Crystal record: Fr6S2IBr (P-6m2)

This crystal was modelled from Fr3OI (P63/mmc; itself a constructed crystal) by replacing 50% of the I by Br in an ordered pattern, then replacing O by S.

Method
r2SCAN: meta-GGA DFT (our DFT code), gave the structure
HSE06: hybrid DFT (VASP), relaxed for itself
PBEsol: plane-wave DFT (our DFT code), relaxed for itself

Computing times, on virtual CPUs of a shared Intel Xeon server
Method | k-points | One run
r2SCAN (our DFT code) | 4×4×4 | 2.1 min on 2 CPUs
PBEsol (our DFT code) | 4×4×4 | 2.7 min on 1 CPU
r2SCAN+D4 (our DFT code) | 4×4×4 | 86 s on 2 CPUs
MS-PBEl (VASP) | 4×4×4 | not given
HSE12 (VASP) | 2×2×2 | not given
HSE06 (VASP) | 2×2×2 | not given
One run is the wall time to compute the 10-atom cell from scratch, at fixed geometry with those k-points, plus any analysis of its bands, orbitals and charges, which differs between methods. Semilocal runs correct the energies, forces and stresses of HSE12 (VASP) and HSE06 (VASP) for a coarse k-mesh, and a single run's time leaves them out.

Spin-orbit coupling is left out of the properties listed below, though the crystal holds I. The formation energy's elemental references include the Br2 molecule, the I2 molecule and the S8 molecule. The HSE06 k-mesh is coarse, which can put its gap about 0.05 eV off.

Properties
Band gap (eV): r2SCAN gives 1.82, HSE06 gives 2.29, PBEsol gives 1.50
Formation energy (eV/atom): r2SCAN gives −1.364, HSE06 gives −1.202, PBEsol gives −1.168
Volume per atom (Å³): r2SCAN gives 55.19, HSE06 gives 56.65, PBEsol gives 52.08
Harmonic-mean electron mass (m_e): r2SCAN gives 0.318, HSE06 gives 0.320, PBEsol gives 0.282

In r2SCAN the gap is nearly direct; the valence edge is mainly S p; the conduction edge is mainly Fr s. MS-PBEl in the program VASP disagrees on the volume per atom, giving 60.72 Å³.

Stability
At 0 K, r2SCAN finds a vibration that is very soft or unstable.

Structure
The crystal is hexagonal (P-6m2). Its primitive cell in extended XYZ format, in Å:
10
Lattice="8.5966 0 0 -4.2983 7.4449 0 0 0 8.6226" pbc="T T T"
S 0 0 8.62
S 0 0 4.314
Br 0 4.963 2.156
I 4.298 2.482 6.467
Fr 4.298 4.92 2.156
Fr 0 2.528 6.467
Fr -2.109 6.181 6.467
Fr 6.41 1.262 2.156
Fr 2.187 1.262 2.156
Fr 2.109 6.181 6.467